Relaxed crystal structures

Cu2HgSiSe4 (Pmn21), relaxed in r2SCAN:
{"group": "Pmn2_1", "cell": {"a": 8.035, "b": 6.81, "c": 6.589}, "sites": [["Cu", "4b", 0.2517, 0.1738, 0], ["Hg", "2a", 0, 0.6493, 0.002], ["Si", "2a", 0, 0.3214, 0.4939], ["Se", "2a", 0, 0.2886, 0.8426], ["Se", "2a", 0, 0.6492, 0.4066], ["Se", "4b", 0.2268, 0.1574, 0.3642]]}

K2Cu2HfSe4 (C2/m), relaxed in r2SCAN:
{"group": "C2/m", "cell": {"a": 14.486, "b": 3.936, "c": 7.763, "beta": 109.32}, "sites": [["K", "4i", 0.136, 0, 0.5659], ["Cu", "4i", 0.3156, 0, 0.0124], ["Hf", "2a", 0, 0, 0], ["Se", "4i", 0.1942, 0, 0.1828], ["Se", "4i", 0.4823, 0, 0.228]]}

CsLu2CuSe4 (Cmcm), relaxed in r2SCAN:
{"group": "Cmcm", "cell": {"a": 4.094, "b": 14.376, "c": 14.303}, "sites": [["Cs", "4c", 0, 0.109, 0.25], ["Lu", "8f", 0, 0.3665, 0.0629], ["Cu", "4c", 0, 0.8317, 0.25], ["Se", "4a", 0, 0, 0], ["Se", "4c", 0, 0.4211, 0.25], ["Se", "8f", 0, 0.2571, 0.6039]]}

CuHg2GaSe4 (I-42m), relaxed in r2SCAN:
{"group": "I-42m", "cell": {"a": 5.828, "c": 11.995}, "sites": [["Cu", "2a", 0, 0, 0], ["Hg", "4d", 0, 0.5, 0.25], ["Ga", "2b", 0, 0, 0.5], ["Se", "8i", 0.2491, 0.2491, 0.1085]]}

CuHg2GaSe4 (I-4), relaxed in r2SCAN:
{"group": "I-4", "cell": {"a": 5.927, "c": 11.556}, "sites": [["Cu", "2a", 0, 0, 0], ["Hg", "2b", 0, 0, 0.5], ["Ga", "2c", 0, 0.5, 0.25], ["Hg", "2d", 0, 0.5, 0.75], ["Se", "8g", 0.2113, 0.249, 0.1234]]}

AgCuHgSnSe4 (I-4), relaxed in r2SCAN:
{"group": "I-4", "cell": {"a": 5.858, "c": 12.294}, "sites": [["Ag", "2a", 0, 0, 0], ["Cu", "2c", 0, 0.5, 0.25], ["Hg", "2b", 0, 0, 0.5], ["Sn", "2d", 0, 0.5, 0.75], ["Se", "8g", 0.2344, 0.2582, 0.1352]]}

AgCuHgSnSe4 (I-4), relaxed in r2SCAN:
{"group": "I-4", "cell": {"a": 6.009, "c": 11.673}, "sites": [["Hg", "2a", 0, 0, 0], ["Sn", "2b", 0, 0, 0.5], ["Cu", "2c", 0, 0.5, 0.25], ["Ag", "2d", 0, 0.5, 0.75], ["Se", "8g", 0.2422, 0.2754, 0.134]]}
